Relaxed surfaces of Cu2CdGeTe2S2 (C2)

Miller indices refer to the conventional cell with roughly a = 12.6 Å, b = 5.9 Å, c = 5.9 Å, beta = 116.3°. A slab's termination, or an adsorbate's site, needn't be the most stable one. Unless it was free, the lattice is the bulk crystal's, which may come from another functional.

A (100) slab with O added as an adsorbate (2 Cd, 4 Cu, 2 Ge, 1 O, 4 S and 4 Te atoms), relaxed in RPBE with the first 11 atoms held:
17
Lattice="5.9556 0 0 0 5.9914 0 0 0 25.8706" pbc="T T F"
Te 4.603 2.045 7.039
Cu 0.188 0.143 7.07
S 1.568 4.519 7.431
Cd 2.909 0.419 8.753
Ge 0.159 3.361 8.843
S 1.352 1.966 10.303
Te 4.552 4.76 10.477
Cu 5.855 0.753 11.703
Cu 2.877 3.097 11.668
Te 1.574 5.081 12.893
S 4.33 1.884 13.068
O 2.802 5.262 14.517
Cd 5.943 3.51 14.659
Ge 3.638 0.816 15.005
Cu 3.596 4.115 16.315
S 5.132 5.679 16.303
Te 1.991 2.239 16.508

A (100) slab with O added as an adsorbate (2 Cd, 4 Cu, 2 Ge, 1 O, 4 S and 4 Te atoms), relaxed in RPBE with the first 11 atoms held:
17
Lattice="5.9556 0 0 0 5.9914 0 0 0 25.8706" pbc="T T F"
Te 4.603 2.045 7.039
Cu 0.188 0.143 7.07
S 1.568 4.519 7.431
Cd 2.909 0.419 8.753
Ge 0.159 3.361 8.843
S 1.352 1.966 10.303
Te 4.552 4.76 10.477
Cu 5.855 0.753 11.703
Cu 2.877 3.097 11.668
Te 1.574 5.081 12.893
S 4.33 1.884 13.068
Ge 3.114 0.504 14.463
Cd 5.745 3.66 14.712
O 1.684 1.356 15.173
S 4.435 5.583 16.062
Cu 2.941 4.132 16.638
Te 1.275 2.375 16.892

A (100) slab with O added as an adsorbate (2 Cd, 4 Cu, 2 Ge, 1 O, 4 S and 4 Te atoms), relaxed in RPBE with the first 11 atoms held:
17
Lattice="5.9556 0 0 0 5.9914 0 0 0 25.8706" pbc="T T F"
Te 4.603 2.045 7.039
Cu 0.188 0.143 7.07
S 1.568 4.519 7.431
Cd 2.909 0.419 8.753
Ge 0.159 3.361 8.843
S 1.352 1.966 10.303
Te 4.552 4.76 10.477
Cu 5.855 0.753 11.703
Cu 2.877 3.097 11.668
Te 1.574 5.081 12.893
S 4.33 1.884 13.068
Ge 3.148 0.479 14.512
Cd 5.916 3.378 14.628
S 4.758 5.486 15.817
Te 1.459 1.566 16.416
Cu 3.588 3.997 16.75
O 2.622 2.653 17.527

A (100) slab with O added as an adsorbate (2 Cd, 4 Cu, 2 Ge, 1 O, 4 S and 4 Te atoms), relaxed in RPBE with the first 11 atoms held:
17
Lattice="5.9556 0 0 0 5.9914 0 0 0 25.8706" pbc="T T F"
Te 4.603 2.045 7.039
Cu 0.188 0.143 7.07
S 1.568 4.519 7.431
Cd 2.909 0.419 8.753
Ge 0.159 3.361 8.843
S 1.352 1.966 10.303
Te 4.552 4.76 10.477
Cu 5.855 0.753 11.703
Cu 2.877 3.097 11.668
Te 1.574 5.081 12.893
S 4.33 1.884 13.068
O 3.968 1.253 14.591
Cd 5.911 3.383 14.652
Ge 2.726 5.966 15.093
S 4.147 4.669 16.312
Te 1.012 1.356 16.614
Cu 2.709 3.101 16.602

A (100) slab with O added as an adsorbate (2 Cd, 4 Cu, 2 Ge, 1 O, 4 S and 4 Te atoms), relaxed in RPBE with the first 11 atoms held:
17
Lattice="5.9556 0 0 0 5.9914 0 0 0 25.8706" pbc="T T F"
Te 4.603 2.045 7.039
Cu 0.188 0.143 7.07
S 1.568 4.519 7.431
Cd 2.909 0.419 8.753
Ge 0.159 3.361 8.843
S 1.352 1.966 10.303
Te 4.552 4.76 10.477
Cu 5.855 0.753 11.703
Cu 2.877 3.097 11.668
Te 1.574 5.081 12.893
S 4.33 1.884 13.068
Cd 5.687 3.556 14.535
Ge 3.124 0.485 14.558
S 4.415 5.247 16.006
O 1.021 3.093 16.337
Cu 2.584 4.168 16.31
Te 1.942 1.328 16.748

A (100) slab with CO added as an adsorbate (1 C, 2 Cd, 4 Cu, 2 Ge, 1 O, 4 S and 4 Te atoms), relaxed in RPBE with the first 11 atoms held:
18
Lattice="5.9556 0 0 0 5.9914 0 0 0 25.8706" pbc="T T F"
Te 4.603 2.045 7.039
Cu 0.188 0.143 7.07
S 1.568 4.519 7.431
Cd 2.909 0.419 8.753
Ge 0.159 3.361 8.843
S 1.352 1.966 10.303
Te 4.552 4.76 10.477
Cu 5.855 0.753 11.703
Cu 2.877 3.097 11.668
Te 1.574 5.081 12.893
S 4.33 1.884 13.068
Ge 3.134 0.494 14.52
Cd 5.862 3.438 14.592
S 4.441 5.206 15.906
Te 1.668 1.875 16.293
Cu 2.832 4.055 17.041
C 2.261 4.578 18.725
O 1.907 4.81 19.795

A (100) slab (2 Cd, 4 Cu, 2 Ge, 4 S and 4 Te atoms), relaxed in RPBE with the first 11 atoms held:
16
Lattice="5.9556 0 0 0 5.9914 0 0 0 25.8706" pbc="T T F"
Te 4.603 2.045 7.039
Cu 0.188 0.143 7.07
S 1.568 4.519 7.431
Cd 2.909 0.419 8.753
Ge 0.159 3.361 8.843
S 1.352 1.966 10.303
Te 4.552 4.76 10.477
Cu 5.855 0.753 11.703
Cu 2.877 3.097 11.668
Te 1.574 5.081 12.893
S 4.33 1.884 13.068
Ge 3.128 0.496 14.523
Cd 5.865 3.45 14.624
S 4.532 5.331 15.946
Te 1.614 1.81 16.325
Cu 3.149 3.717 16.309

A (22-1) slab (5 Cd, 10 Cu, 5 Ge, 10 S and 10 Te atoms), relaxed in r2SCAN+rVV10 with the first 14 atoms held:
40
Lattice="6.8618 0 0 0.2115 10.8862 0 0 0 26.4123" pbc="T T F"
Te 1.713 7.746 11.141
Cu 0.338 3.299 11.269
S 2.497 3.934 11.656
Ge 1.614 10.102 12.234
S 3.826 10.686 12.342
Cu 2.481 5.897 12.796
Cd 3.631 2.218 13.179
Te 4.786 6.98 13.216
Te 6.267 3.054 13.663
Cu 5.105 9.494 13.791
S 0.402 10.128 14.178
Ge 6.169 5.41 14.756
S 1.519 5.994 14.864
Cu 0.174 1.205 15.318
S 1.368 9.106 7.197
Ge 6.502 7.761 7.711
Te 2.604 5.474 7.859
Te 3.994 1.637 8.43
Cu 0.2 5.551 8.454
Cd 1.727 0.109 8.683
Cu 2.689 7.925 8.691
S 4.86 8.732 9.047
Ge 3.619 3.92 9.652
S 5.834 4.525 9.957
Cu 4.721 10.7 10.206
Te 6.876 0.791 10.712
Cd 5.87 7.03 10.703
Te 2.506 2.315 15.766
Cd 1.363 8.408 15.908
Te 4.094 9.273 16.149
Cu 2.607 4.804 16.492
S 4.921 5.403 16.654
Cu 5.475 7.495 17.244
Ge 3.758 0.684 17.401
S 6.005 1.359 17.363
Cd 6.593 3.789 17.796
Cu 0.88 0.724 18.442
Te 0.624 7.906 18.598
Te 1.743 5.322 18.862
S 2.813 0.715 19.351

A (11-2) slab (5 Cd, 10 Cu, 5 Ge, 10 S and 10 Te atoms), relaxed in r2SCAN+rVV10 with the first 14 atoms held:
40
Lattice="6.8618 0 0 0.3638 10.7931 0 0 0 26.7556" pbc="T T F"
S 3.615 4.492 11.601
Ge 1.402 4 11.934
Te 2.479 8.648 12.278
Cu 7.036 7.581 12.738
Te 1.501 1.553 12.805
Cd 5.727 0.618 13.046
S 0.19 5.381 13.301
Cu 4.893 4.657 13.47
S 6.074 9.1 14.145
Ge 3.862 8.607 14.478
Te 4.574 2.462 14.822
Cu 2.269 1.395 15.282
Te 3.96 6.161 15.349
Cd 1.324 5.226 15.59
Te 4.778 10.473 7.217
Te 4.127 2.493 7.442
S 2.78 6.942 7.935
Cu 2.824 9.127 8.14
Cd 1.767 2.268 8.76
Cu 0.95 6.47 8.985
S 1.463 10.648 9.059
Ge 6.112 10.208 9.462
Te 6.893 4.144 9.703
Cu 4.48 2.96 10.044
Cd 3.467 6.783 10.32
Te 6.152 7.77 10.313
S 4.577 0.8 10.821
Cu 2.409 0.048 10.923
S 2.629 9.98 15.857
Cu 0.405 9.31 16.115
S 1.28 2.893 16.683
Ge 5.898 2.402 17.078
Te 0.261 7.042 17.442
Cd 4.09 9.447 17.848
Cu 4.752 5.95 17.861
Cu 2.813 3.77 18.038
Te 6.133 0.02 18.089
S 4.938 3.777 18.556
Ge 2.167 5.945 18.951
S 3.786 7.447 19.317

A (31-1) slab (4 Cd, 8 Cu, 4 Ge, 8 S and 8 Te atoms), relaxed in r2SCAN+rVV10 with the first 16 atoms held:
32
Lattice="7.0087 0 0 -0.1415 8.2115 0 0 0 25.2718" pbc="T T F"
S 0.403 0.002 10.539
S 3.671 2.196 10.507
Te 0.423 4.403 10.464
Te 3.68 6.302 10.814
Cu 2.553 0.326 11.191
Cd 6.104 2.07 11.288
Cu 2.756 4.002 11.535
Ge 6.185 6.436 11.494
Te 2.973 0.343 13.737
S 2.81 4.154 13.812
S 6.079 6.348 13.78
Te 6.229 2.242 14.088
Cu 4.961 4.478 14.464
Cd 1.504 6.222 14.562
Ge 1.725 2.377 14.767
Cu 5.164 8.154 14.808
Te 4.992 0.348 7.105
S 0.966 6.318 7.293
Te 1.263 2.214 7.363
S 4.78 4.162 7.429
Cu -0.013 4.432 7.916
Cd 3.38 6.277 7.921
Ge 3.73 2.346 8.197
Cu 0.179 8.165 8.224
S 5.39 0.007 17.086
S 1.644 2.282 17.07
Te 5.299 4.596 17.062
Cu 0.546 0.35 17.277
Cd 4.173 2.134 17.269
Cu 0.748 4.265 17.359
Te 1.806 6.493 17.453
Ge 4.29 6.613 18.56

A (210) slab (6 Cd, 12 Cu, 6 Ge, 12 S and 12 Te atoms), relaxed in r2SCAN+rVV10 with the first 16 atoms held:
48
Lattice="5.805 0 0 0.3509 16.1196 0 0 0 24.793" pbc="T T F"
S 4.558 1.525 11.232
Cd 3.429 11.715 11.217
Cu 3.034 7.589 11.307
Te 4.942 9.351 11.287
S 5.026 13.711 11.332
Cu 3.824 15.652 11.31
Ge 3.253 3.393 11.469
Te 4.643 5.587 11.563
Cd 0.351 1.562 13.23
S 1.831 7.491 13.245
S 1.948 3.557 13.345
Cu 0.746 5.498 13.323
Cu 0.307 13.555 13.32
Te 2.215 15.317 13.3
Ge 0.526 9.359 13.483
Te 1.916 11.553 13.576
S 4.93 1.898 7.078
Te 4.743 9.663 7.209
Te 5.033 13.512 7.193
S 4.521 5.705 7.258
Cu 3.907 3.678 7.808
Cd 4.011 16.06 7.753
Ge 3.631 7.561 8.002
Cu 3.522 11.692 8.034
Cu 5.576 1.606 9.198
Cd 0.378 5.584 9.236
Cu 0.616 9.632 9.201
Te 1.858 3.265 9.28
S 1.867 7.72 9.339
S 1.753 11.588 9.3
Ge 0.539 13.53 9.428
Te 1.871 15.761 9.536
Te 4.867 5.153 15.307
Cd 3.407 7.667 15.341
S 5.043 9.605 15.342
S 4.839 13.419 15.25
Cu 2.851 3.392 15.496
Ge 3.604 15.326 15.492
Te 4.61 1.429 15.588
Cu 3.617 11.466 15.58
Cu 0.977 1.23 16.848
Ge 1.154 4.998 16.759
Cu 0.917 9.317 16.78
Cd 1.061 13.179 16.779
S 2.297 15.384 17.288
S 1.904 3.102 17.543
Te 1.971 7.253 17.72
Te 2.39 11.068 17.814

A (111) slab (4 Cd, 8 Cu, 4 Ge, 8 S and 8 Te atoms), relaxed in r2SCAN+rVV10 with the first 16 atoms held:
32
Lattice="6.8618 0 0 -0.1523 8.2113 0 0 0 25.5726" pbc="T T F"
Cu 4.381 4.219 10.534
Cd 0.924 1.855 10.636
Ge 0.693 6.216 10.846
Cu 4.064 7.886 10.89
S 5.343 6.088 11.427
Te 5.149 1.976 11.595
S 1.905 7.996 11.625
Te 2.076 4.186 11.695
Cu 2.074 0.073 13.878
Cd 5.326 5.92 13.98
Ge 5.248 2.069 14.19
Cu 1.757 3.739 14.234
S 3.036 1.941 14.771
Te 2.69 6.041 14.938
Te 6.631 0.039 15.039
S 6.46 3.85 14.969
Ge 3.209 2.272 6.949
Cu 0.067 0.338 7.997
S 1.151 2.2 8.094
Cu 6.584 3.84 8.051
Cd 3.389 6.018 8.092
Te 0.652 6.183 8.204
Te 4.475 0.308 8.321
S 4.423 3.834 8.291
Cu 6.435 4.102 17.284
Cd 2.922 1.812 17.407
Ge 2.75 6.099 17.54
Cu 6.12 7.755 17.576
S 0.559 5.978 18.114
S 3.916 7.88 18.226
Te 0.285 1.855 18.287
Te 4.121 4.11 18.509

A (21-1) slab (6 Cd, 12 Cu, 6 Ge, 12 S and 12 Te atoms), relaxed in r2SCAN+rVV10 with the first 18 atoms held:
48
Lattice="8.2127 0 0 -3.8615 11.9918 0 0 0 25.6007" pbc="T T F"
Ge 6.121 6.054 10.759
S 2.225 10.577 11.016
Te -1.88 10.57 11.334
Cu 4.075 9.284 11.36
Cu 0.403 9.446 11.764
Te 3.945 2.251 12.012
S 0.132 2.138 12.057
Cd 6.254 0.711 12.432
Ge 1.89 0.804 12.672
S 6.207 5.327 12.929
Te 2.102 5.32 13.247
Cu -0.155 4.034 13.273
Cu 4.386 4.196 13.677
Te 4.066 8.993 13.925
S 0.253 8.88 13.97
Cd -1.838 7.452 14.345
Ge 2.011 7.546 14.585
S 1.977 0.077 14.842
S -2.085 9.012 7.353
Te 2.187 9.189 7.395
Cu -0.122 8.576 8.031
Te -0.253 0.852 8.087
S 4.187 0.595 8.351
Cu 4.349 8.412 8.432
Cd -1.844 11.228 8.512
Ge 2.113 11.349 8.826
S 2.071 3.616 8.99
Te 6.189 3.954 9.251
Cu 3.991 2.582 9.448
Cu 0.2 2.738 9.831
Te 0.089 7.43 10.228
S 4.248 7.292 10.316
Cd 2.276 5.591 10.377
Te 6 0.273 15.197
Cu 0.021 10.766 15.268
Cu 4.38 11.04 15.497
Cd 2.171 2.39 15.82
Te -0.246 3.675 15.879
S 4.287 3.682 15.905
Cu 3.981 5.745 16.646
Cu 0.131 5.979 16.798
S 2.099 6.983 16.8
Ge 5.903 2.308 17.024
Te -2.099 6.968 17.203
Cd 2.197 9.468 17.519
S 4.367 10.646 17.735
Te -0.171 10.82 17.855
Ge -2.217 9.293 18.563

A (51-2) slab (5 Cd, 10 Cu, 5 Ge, 10 S and 10 Te atoms), relaxed in r2SCAN+rVV10 with the first 16 atoms held:
40
Lattice="7.0087 0 0 2.2662 12.7892 0 0 0 24.7582" pbc="T T F"
Cu 2.056 3.688 10.432
Te 3.324 1.43 10.64
Te 2.333 12.293 10.787
Ge 5.829 1.734 11.263
S 5.581 10.171 11.394
Cu 4.666 12.18 11.925
S 2.313 8.058 11.986
Cd 8.015 10.25 12.182
Cu 4.463 8.539 12.533
Te 5.732 6.281 12.742
Te 2.475 4.355 12.889
Ge 1.228 6.585 13.364
S 5.723 2.234 13.496
Cu 4.808 4.243 14.027
S 2.454 0.121 14.088
Cd 1.147 2.312 14.284
S 0.65 0.48 6.966
S 6.789 11.174 7.93
Cd 2.766 0.136 8.118
Cu 9.026 11.652 8.293
Cu 7.23 1.961 8.422
Te 3.229 9.341 8.394
Te 6.974 7.439 8.593
Ge 5.703 9.631 9.141
S 2.992 5.312 9.217
Cu 2.301 7.356 9.771
Cd 5.327 5.61 9.929
S 6.849 3.352 10.018
Te 8.274 11.243 14.847
Cu 4.561 0.698 14.852
Te 4.83 9.4 15.015
Cu 7.294 9.029 15.423
S 8.15 6.984 15.655
Cd 3.659 7.096 15.752
Ge 3.752 11.745 15.894
Ge 3.67 3.228 16.312
Cu 7.224 5.026 16.267
S 5 5.082 16.263
Te 0.878 2.745 17.049
Te 5.258 1.453 17.283

A (011) slab (6 Cd, 12 Cu, 6 Ge, 12 S and 12 Te atoms), relaxed in r2SCAN+rVV10 with the first 18 atoms held:
48
Lattice="8.2127 0 0 -3.8551 11.8206 0 0 0 25.7477" pbc="T T F"
Te 2.102 2.347 10.795
Cd -1.71 9.842 11.071
Ge 2.138 9.758 11.315
S 0.38 11.172 11.71
Te 4.193 11.288 11.749
Cu 4.075 6.59 11.924
Cu 0.403 6.452 12.336
S 2.225 7.798 12.498
Te -1.88 7.587 12.736
Cd 6.375 3.261 13.012
Ge 2.011 3.177 13.256
S 0.253 4.592 13.651
Te 4.066 4.708 13.69
Cu 3.948 0.01 13.864
Cu -3.579 11.692 14.277
S 2.098 1.218 14.439
Te 6.205 1.006 14.676
Cd 2.393 8.501 14.953
Ge -2.195 11.379 7.044
Te 3.698 1.243 7.75
S 0.079 1.061 7.866
Cd 2.238 11.805 8.067
S -2.053 9.473 8.574
Cu -0.241 8.3 8.82
Te 2.164 9.094 8.774
Ge 6.033 4.327 8.901
Cu 4.523 8.051 8.962
Cd 2.283 4.889 9.746
Te -0.181 5.995 9.781
S 4.466 5.997 9.763
Cu -0.234 1.447 10.065
Cu 4.366 1.179 10.284
S 6.108 2.648 10.572
Ge -1.976 8.294 15.254
S 4.504 9.794 15.524
Te 0.059 9.924 15.574
Cu 0.047 5.279 15.852
Cu 4.523 5.1 16.213
S -1.853 6.418 16.437
Te 2.285 6.279 16.591
Cd 2.229 1.786 17.052
Ge 6.191 1.945 17.103
Cu 4.302 10.931 17.414
S 4.376 3.181 17.45
Te 0.004 3.43 17.685
Cu 0.394 11.1 17.771
S 2.407 11.795 18.208
Te -1.84 11.319 18.705

A (21-1) slab (6 Cd, 12 Cu, 6 Ge, 12 S and 12 Te atoms), relaxed in r2SCAN+rVV10 with the first 19 atoms held:
48
Lattice="8.2127 0 0 -3.8615 11.9918 0 0 0 25.6101" pbc="T T F"
Cu 4.258 0.437 10.768
Te 3.939 5.234 11.016
S 0.126 5.12 11.062
Cd 6.248 3.693 11.436
Ge 1.884 3.786 11.676
S -2.012 8.309 11.934
Cu -0.162 7.016 12.278
Te 2.096 8.302 12.251
Cu 4.379 7.178 12.681
Te 4.06 11.975 12.929
S 0.246 11.862 12.975
Cd -1.844 10.434 13.349
Ge 2.005 10.528 13.589
S 1.97 3.059 13.847
Cu 3.821 1.766 14.191
Te 6.078 3.051 14.164
Cu 0.149 1.928 14.594
Te -0.171 6.725 14.842
S 4.229 6.611 14.888
Te -0.318 3.942 7.045
S 4.279 3.833 7.296
Ge 5.936 2.393 7.791
S 1.991 6.712 7.967
Cd 2.065 3.072 8.057
Te -2.041 7.019 8.195
Cu 3.941 5.795 8.489
Cu 0.163 5.817 8.855
Te -0.095 10.533 9.048
S 4.246 10.284 9.232
Cd 2.134 8.782 9.38
Ge -2.147 9.081 9.748
S 6.065 1.584 9.969
Cu 7.854 0.23 10.346
Te 1.936 1.54 10.356
Cd 2.115 5.115 15.516
Ge 5.992 5.299 15.519
Cu 4.034 8.657 15.695
S 2.12 9.852 15.798
Cu 0.103 8.971 15.893
Te -2.113 9.998 16.225
Cd 6.132 0.251 16.678
S 0.065 1.446 16.818
Te 3.677 1.424 16.792
Cu -0.23 3.527 17.55
S 6.036 4.619 17.635
Cu 4.015 3.767 17.67
Ge 1.634 0.102 17.994
Te 1.838 4.708 18.269

A (10-1) slab (8 Cd, 16 Cu, 8 Ge, 16 S and 16 Te atoms), relaxed in r2SCAN+rVV10:
64
Lattice="11.1787 0 0 0 11.619 0 0 0 25.9842" pbc="T T F"
Ge 6.572 3.681 7.653
S 7.304 7.183 8.217
Te 4.114 4.354 8.349
Cu 8.338 5.263 8.382
Te 3.346 10.537 8.358
S 10.052 10.593 8.453
Cu 8.486 0.415 8.552
S 6.72 1.578 8.562
Te 1.241 7.115 8.553
Cd 9.787 8.075 8.626
Te 1.789 1.231 8.695
S 10.055 3.996 8.812
Cu 8.25 2.897 9.775
Cd 5.464 6.167 9.939
Cd 5.244 0.017 10.043
Ge 0.055 5.425 10.097
Ge 0.041 11.535 10.135
Cu 2.988 2.911 10.218
Cu 2.469 8.793 10.153
Cu 7.689 7.945 10.25
S 1.561 4.324 11.393
Te 9.46 1.324 11.481
S 3.864 7.429 11.527
S 1.275 10.209 11.488
Te 6.973 4.283 11.604
Te 9.633 6.96 11.587
Te 6.951 9.984 11.562
S 4.039 1.541 11.724
Cu 2.692 11.582 12.644
Cu 2.691 5.834 12.671
Cd 11.062 3.155 12.902
Ge 5.507 2.708 13.029
Ge 5.307 8.518 12.955
Cd 10.931 8.965 13.082
Cu 8.124 0.025 13.313
Cu 8.122 5.772 13.341
S 6.775 7.35 14.26
Te 1.182 1.15 14.397
Te 3.863 4.174 14.422
Te 3.842 10.092 14.38
S 6.95 1.619 14.457
S 9.539 4.4 14.496
Te 1.355 7.134 14.503
S 9.254 10.133 14.591
Cu 3.125 2.135 15.734
Cu 8.345 2.984 15.831
Ge 10.773 5.726 15.849
Cu 7.826 8.72 15.767
Cd 5.57 5.826 15.941
Ge 10.759 11.235 15.887
Cd 5.35 0.357 16.045
Cu 2.564 8.706 16.209
S 0.759 9.806 17.172
Te 9.026 7.04 17.289
Te 9.574 1.306 17.431
Cd 1.028 2.265 17.358
Cu 2.328 6.224 17.432
S 4.094 7.388 17.422
S 0.762 4.783 17.532
Te 7.469 4.728 17.627
Te 6.7 10.163 17.635
Cu 2.476 11.072 17.602
S 3.51 1.373 17.768
Ge 4.242 9.49 18.332

A (30-1) slab (6 Cd, 12 Cu, 6 Ge, 12 S and 12 Te atoms), relaxed in r2SCAN+rVV10:
48
Lattice="5.8095 0 0 0 16.3677 0 0 0 24.711" pbc="T T F"
Te 4.575 16.271 7.105
S 4.165 8.384 7.171
Te 4.682 12.078 7.217
S 4.358 3.993 7.517
Cd 5.276 6.345 7.846
Cu 5.459 2.118 7.89
Cu 5.442 9.845 8.175
Ge 5.473 14.257 8.349
Te 1.786 1.732 9.078
Cu 3.114 8.245 9.147
Cd 2.828 11.851 9.287
S 1.68 14.233 9.326
Cu 3.274 15.912 9.316
Ge 3.125 3.947 9.373
Te 1.676 6.083 9.573
S 1.399 9.804 9.559
Cu 0.093 14.218 10.963
Cd 5.72 1.884 11.162
S 4.329 4.011 11.329
Te 4.497 7.906 11.31
S 4.452 16.004 11.292
Cu 0.037 5.712 11.549
Ge 0.25 9.972 11.529
Te 4.518 12.087 11.582
Te 1.613 13.985 13.129
Cu 2.942 3.993 13.162
Ge 3.155 16.1 13.182
Te 1.593 1.798 13.401
S 1.424 5.694 13.382
S 1.547 10.068 13.419
Cd 2.815 7.82 13.549
Cu 2.998 11.854 13.748
Te 4.581 3.621 15.138
S 4.304 16.269 15.152
Ge 0.22 5.757 15.338
Cu 0.369 10.16 15.395
S 4.585 11.839 15.385
Cd 5.733 14.221 15.424
Cu 0.21 1.46 15.564
Te 4.691 7.973 15.633
Ge 2.568 11.815 16.362
Cu 2.538 16.227 16.536
Cu 2.554 7.587 16.821
Cd 2.371 3.359 16.865
S 1.453 5.712 17.194
S 1.26 1.32 17.54
Te 1.777 13.994 17.494
Te 1.671 9.801 17.606

A (011) slab (6 Cd, 12 Cu, 6 Ge, 12 S and 12 Te atoms), relaxed in r2SCAN+rVV10 with the first 19 atoms held:
48
Lattice="8.2127 0 0 -3.8551 11.8206 0 0 0 25.8495" pbc="T T F"
S 0.38 11.172 10.858
Te 4.193 11.288 10.897
Cu 4.075 6.59 11.071
Cu 0.403 6.452 11.484
S 2.225 7.798 11.646
Te -1.88 7.587 11.883
Cd 6.375 3.261 12.16
Ge 2.011 3.177 12.403
S 0.253 4.592 12.799
Te 4.066 4.708 12.837
Cu 3.948 0.01 13.012
Cu -3.579 11.692 13.425
S 2.098 1.218 13.587
Te 6.205 1.006 13.824
Cd 2.393 8.501 14.101
Ge -1.971 8.417 14.344
S 4.483 9.832 14.739
Te 0.084 9.948 14.778
Cu -0.034 5.25 14.953
S -2.019 9.605 7.601
Cu -0.273 8.374 7.944
Te 2.16 9.267 7.875
Ge 5.998 4.525 7.969
Cu 4.56 8.222 8.047
Te -0.167 6.071 8.915
S 4.471 6.156 8.875
Cd 2.316 5.027 9.041
S 6.025 2.818 9.649
Cu -0.344 1.702 9.84
Te 2.078 2.396 9.871
Cu 4.423 1.357 10.013
Cd -1.722 9.833 10.069
Ge 2.145 9.759 10.394
Cu 4.496 5.036 15.412
S -1.9 6.452 15.536
Te 2.246 6.271 15.802
Cd 2.156 1.855 16.152
Ge 6.106 1.859 16.284
S 4.327 3.156 16.663
Te -0.111 3.422 16.817
Cu 4.242 10.662 16.884
Cu 0.435 10.577 17.272
S 2.334 11.787 17.493
Cd -1.686 7.777 17.676
Te -1.828 11.558 17.996
Ge 2.193 7.415 18.137
S 0.435 8.689 18.614
Te 4.23 8.846 18.797

A (11-1) slab (3 Cd, 6 Cu, 3 Ge, 6 S and 6 Te atoms), relaxed in r2SCAN+rVV10 with the first 8 atoms held:
24
Lattice="6.8618 0 0 -2.0955 6.6881 0 0 0 24.9536" pbc="T T F"
Cd 3.631 4.863 11.295
S 3.615 2.308 11.432
Te -0.594 5.82 11.428
Ge 1.402 1.726 11.553
Cu 4.893 1.75 13.224
S 0.19 2.483 13.343
Te 2.479 5.893 13.639
Cu 0.174 4.732 13.658
Te 4.076 2.562 7.165
Ge 3.729 5.267 7.169
S -0.837 5.603 7.357
Cd 1.765 1.276 7.782
Cu 0.457 5.148 9.149
S 2.599 5.867 9.21
Cu 4.543 1.442 9.481
Te 0.028 2.604 9.529
Te 3.859 2.423 15.473
S -0.841 5.704 15.49
Cd 1.096 1.645 15.666
Ge 3.852 5.017 15.676
Cu 0.669 4.846 16.889
Cu 5.275 1.206 17.179
S 2.664 5.767 17.402
Te 0.151 2.694 18.052

A (421) slab (7 Cd, 14 Cu, 7 Ge, 14 S and 14 Te atoms), relaxed in r2SCAN+rVV10 with the first 19 atoms held:
56
Lattice="10.6039 0 0 -2.8539 10.4153 0 0 0 26.0596" pbc="T T F"
Cd 7.925 4.967 11.269
Te 3.566 9.455 11.345
Te 5.391 6.144 11.545
Cu 9.84 1.555 11.865
S 7.784 2.533 12.046
Ge -1.239 8.955 12.336
S 7.219 9.756 12.308
Cu 1.268 5.584 12.534
Cd 3.254 1.972 12.975
Te -1.105 6.46 13.051
Te 0.72 3.148 13.251
Cu 2.315 8.975 13.571
S 0.26 9.953 13.752
Ge 4.694 5.959 14.042
S 2.548 6.761 14.014
Cu 7.201 2.589 14.24
Cd 6.334 9.392 14.681
Te 4.829 3.465 14.757
Te 6.653 0.153 14.957
S 2.959 8.421 7.32
Te 4.88 4.871 7.579
Ge 4.705 7.337 7.777
Te 6.699 1.669 8.072
Cu 7.17 4.139 8.261
Ge 0.548 4.688 8.462
Cd 9.104 0.528 8.62
S 6.49 8.438 8.58
S 8.876 5.318 8.935
Cu 8.386 7.441 9
Te 0.415 2.184 9.557
Cd 1.982 7.883 9.641
Te -0.513 9.135 9.8
Cu 2.663 1.193 9.901
Cu 3.894 4.697 9.996
S 1.788 5.48 10.332
Ge 6.249 1.544 10.633
S 4.186 2.521 10.675
Cu 5.941 8.579 10.835
Cu 8.388 6.065 15.345
S 6.237 6.934 15.404
S 8.537 3.805 15.673
Ge 0.113 2.995 15.771
Cu -0.161 9.823 16.012
Te 0.253 0.456 16.444
Cd 1.596 6.493 16.469
Te -0.916 7.574 16.911
Cu 3.694 3.097 17.127
S 1.538 3.993 17.13
Cu 5.006 6.705 17.223
S 3.79 0.827 17.368
Ge 2.996 10.387 17.44
Cd 7.018 3.383 17.659
Cu 8.954 0.662 17.909
Te 3.173 7.947 18.359
Te 4.922 4.689 18.745
S 7.134 1.144 18.887

A (021) slab (5 Cd, 10 Cu, 5 Ge, 10 S and 10 Te atoms), relaxed in r2SCAN+rVV10 with the first 14 atoms held:
40
Lattice="7.0087 0 0 -0.4977 10.5922 0 0 0 26.6902" pbc="T T F"
Cu -0.004 2.748 11.563
Te 0.779 9.273 11.887
Ge 5.283 9.852 12.266
Te 6.585 5.103 12.532
Cu 4.253 6.246 12.562
S 5.887 1.413 13.04
Cd 3.454 2.185 13.216
S 4.198 8.301 13.556
Cu 2.047 8.784 14.101
Te 3.329 4.716 14.425
Ge 0.824 5.296 14.804
Te 2.126 0.547 15.07
Cu 6.802 1.69 15.1
S 0.93 7.449 15.578
Te 2.212 3.898 7.313
S 1.449 0.122 7.742
Ge 1.453 8.531 8.023
Cu 0.351 5.247 8.162
S 6.535 7.239 8.443
Cd 6.4 0.836 8.852
Te 5.808 3.462 9.275
Ge 3.223 3.801 9.609
Cu 4.628 7.317 9.56
Cu 2.123 0.199 9.929
Te 4.03 9.748 9.992
S 3.266 5.924 10.562
Cd 0.837 6.713 10.66
S 2.168 2.265 10.99
Cd 5.383 8.028 15.863
S 6.712 3.738 16.062
Cu 4.542 4.294 16.687
Te 5.729 0.137 16.807
Ge 3.266 0.751 17.403
Cu 1.303 7.938 17.752
Cd 1.331 4.119 18.009
Te 4.631 6.453 18.068
S 3.461 2.854 18.177
Cu -0.002 10.165 18.332
S 2.025 9.767 18.84
Te 0.142 6.263 19.315
